Relaxed structures from a DFT study of Ni on S's site in free-standing monolayer 2H-WS2

They can include metastable forms and reference structures, such as a clean host or a free molecule. Learned potentials proposed many of the starting structures, and made any amorphous part.

A slab (NiS71W36, charge -1, net moment 1 μB), relaxed in rev-vdW-DF2:
108
Lattice="19.0394 0 0 -9.5197 16.4886 0 0 0 19" pbc="T T F"
S 0 1.844 7.881
S 3.215 1.826 7.884
S 6.362 1.83 7.942
S 12.677 1.829 7.942
S 15.824 1.825 7.883
S -1.597 4.59 7.9
S 1.597 4.59 7.901
S 4.769 4.586 7.944
S 14.27 4.586 7.943
S 0 7.327 7.946
S -7.935 15.573 7.913
S -4.746 15.562 7.935
S -1.581 15.565 7.95
S 4.746 15.562 7.935
S 7.935 15.573 7.913
S 9.52 1.831 7.954
S 7.937 4.584 7.959
S 11.102 4.584 7.959
S -3.178 7.33 7.951
S 3.179 7.33 7.953
S 6.35 7.335 7.965
S 9.519 7.336 7.969
S 12.689 7.335 7.964
S -4.763 10.078 7.965
S -1.588 10.073 7.958
S 1.588 10.074 7.959
S 4.763 10.078 7.967
S 7.935 10.084 7.971
S 11.104 10.084 7.97
S -6.35 12.828 7.957
S -3.171 12.818 7.956
S 0 12.817 7.957
S 3.172 12.818 7.957
S 6.35 12.828 7.958
S 9.519 12.834 7.961
S 1.581 15.565 7.95
W 1.622 2.719 9.435
W 17.416 2.719 9.433
W 0 0.046 9.475
W 3.179 0.013 9.489
W 15.861 0.013 9.489
W 4.765 2.739 9.503
W 7.934 2.746 9.529
W 11.105 2.746 9.529
W 14.274 2.738 9.503
W -3.168 5.485 9.508
W 0 5.469 9.492
W 3.168 5.485 9.51
W 6.347 5.496 9.531
W 9.52 5.498 9.538
W 12.692 5.496 9.529
W -4.758 8.243 9.537
W -1.586 8.236 9.526
W 1.586 8.236 9.527
W 4.758 8.243 9.538
W 7.933 8.251 9.544
W 11.107 8.251 9.543
W -6.347 11.002 9.54
W -3.172 10.991 9.536
W 0 10.986 9.533
W 3.172 10.991 9.537
W 6.347 11.002 9.542
W 9.52 11.006 9.543
W -4.758 13.743 9.525
W -1.586 13.737 9.53
W 1.586 13.737 9.53
W 4.758 13.743 9.526
W -7.934 13.764 9.524
W 7.934 13.764 9.525
W -3.169 16.487 9.517
W 0 16.485 9.528
W 3.169 16.487 9.518
S 3.138 1.825 11.068
S 6.338 1.828 11.094
S 9.52 1.828 11.104
S 12.702 1.829 11.094
S 15.902 1.825 11.067
Ni -0.002 1.87 11.119
S -1.565 4.506 11.054
S 1.564 4.506 11.055
S 4.75 4.566 11.088
S 7.93 4.576 11.108
S 11.11 4.577 11.107
S 14.289 4.567 11.086
S -3.164 7.307 11.1
S 0 7.294 11.085
S 3.164 7.307 11.101
S 6.343 7.325 11.112
S 9.52 7.33 11.116
S 12.697 7.325 11.111
S -4.758 10.077 11.112
S -1.585 10.065 11.107
S 1.585 10.065 11.108
S 4.758 10.077 11.113
S 7.933 10.088 11.118
S 11.107 10.087 11.117
S -6.351 12.847 11.105
S -3.175 12.827 11.106
S 0 12.821 11.106
S 3.175 12.827 11.106
S 6.351 12.848 11.106
S 9.52 12.855 11.105
S -7.949 15.645 11.072
S -4.769 15.584 11.084
S -1.589 15.572 11.101
S 1.589 15.572 11.101
S 4.769 15.584 11.085
S 7.95 15.646 11.073

A slab (NiS71W36, charge -2, net moment 2 μB), relaxed in rev-vdW-DF2:
108
Lattice="19.0394 0 0 -9.5197 16.4886 0 0 0 19" pbc="T T F"
S 0 1.832 7.89
S 3.2 1.824 7.89
S 6.354 1.831 7.944
S 12.686 1.831 7.944
S 15.841 1.824 7.892
S -1.593 4.606 7.892
S 1.593 4.606 7.891
S 4.763 4.582 7.945
S 14.276 4.582 7.945
S -3.176 7.335 7.945
S 0 7.343 7.931
S 3.176 7.335 7.944
S -1.587 10.082 7.948
S 1.587 10.082 7.948
S -6.342 12.819 7.944
S -3.168 12.821 7.948
S 3.168 12.821 7.948
S 6.341 12.819 7.945
S 9.52 12.821 7.945
S -7.914 15.555 7.892
S -4.747 15.565 7.93
S -1.581 15.57 7.948
S 1.581 15.57 7.948
S 4.747 15.565 7.931
S 7.913 15.554 7.891
S 9.52 1.832 7.955
S 7.935 4.58 7.96
S 11.105 4.58 7.96
S 6.347 7.33 7.96
S 9.52 7.329 7.965
S 12.692 7.33 7.96
S -4.76 10.077 7.956
S 4.759 10.076 7.956
S 7.932 10.076 7.96
S 11.107 10.076 7.96
S 0 12.824 7.951
W 1.605 2.757 9.441
W 17.437 2.758 9.442
W 9.518 16.469 9.442
W 3.171 0.002 9.485
W 15.868 0.001 9.485
W 4.752 2.736 9.504
W 7.933 2.745 9.53
W 11.107 2.745 9.53
W 14.288 2.736 9.504
W -3.159 5.495 9.504
W 0 5.493 9.485
W 3.159 5.495 9.504
W 6.342 5.493 9.527
W 9.52 5.494 9.536
W 12.698 5.494 9.527
W -4.756 8.246 9.53
W -1.583 8.248 9.516
W 1.583 8.248 9.516
W 4.756 8.245 9.53
W 7.931 8.246 9.536
W 11.108 8.246 9.537
W -6.344 10.995 9.53
W -3.171 10.994 9.527
W 0 10.993 9.524
W 3.171 10.994 9.527
W 6.343 10.995 9.53
W 9.52 10.999 9.527
W -4.755 13.742 9.516
W -1.586 13.74 9.524
W 1.586 13.74 9.524
W 4.755 13.742 9.516
W -7.927 13.754 9.504
W 7.926 13.753 9.504
W -3.171 16.484 9.516
W 0 16.486 9.527
W 3.172 16.484 9.516
Ni 0.001 1.832 11.065
S 3.117 1.827 11.061
S 6.331 1.826 11.092
S 9.52 1.828 11.103
S 12.709 1.827 11.093
S 15.923 1.826 11.061
S -1.553 4.534 11.061
S 1.553 4.533 11.06
S 4.739 4.568 11.081
S 7.926 4.576 11.104
S 11.114 4.576 11.104
S 14.301 4.568 11.081
S -3.16 7.317 11.093
S 0 7.312 11.078
S 3.16 7.317 11.092
S 6.34 7.324 11.105
S 9.52 7.329 11.11
S 12.7 7.324 11.105
S -4.756 10.079 11.103
S -1.585 10.073 11.098
S 1.585 10.073 11.098
S 4.756 10.078 11.103
S 7.933 10.085 11.105
S 11.106 10.085 11.105
S -6.35 12.842 11.093
S -3.175 12.828 11.098
S 0 12.824 11.099
S 3.175 12.828 11.098
S 6.349 12.841 11.093
S 9.52 12.849 11.081
S -7.957 15.626 11.06
S -4.774 15.581 11.078
S -1.59 15.573 11.098
S 1.59 15.573 11.098
S 4.773 15.581 11.078
S 7.956 15.624 11.061
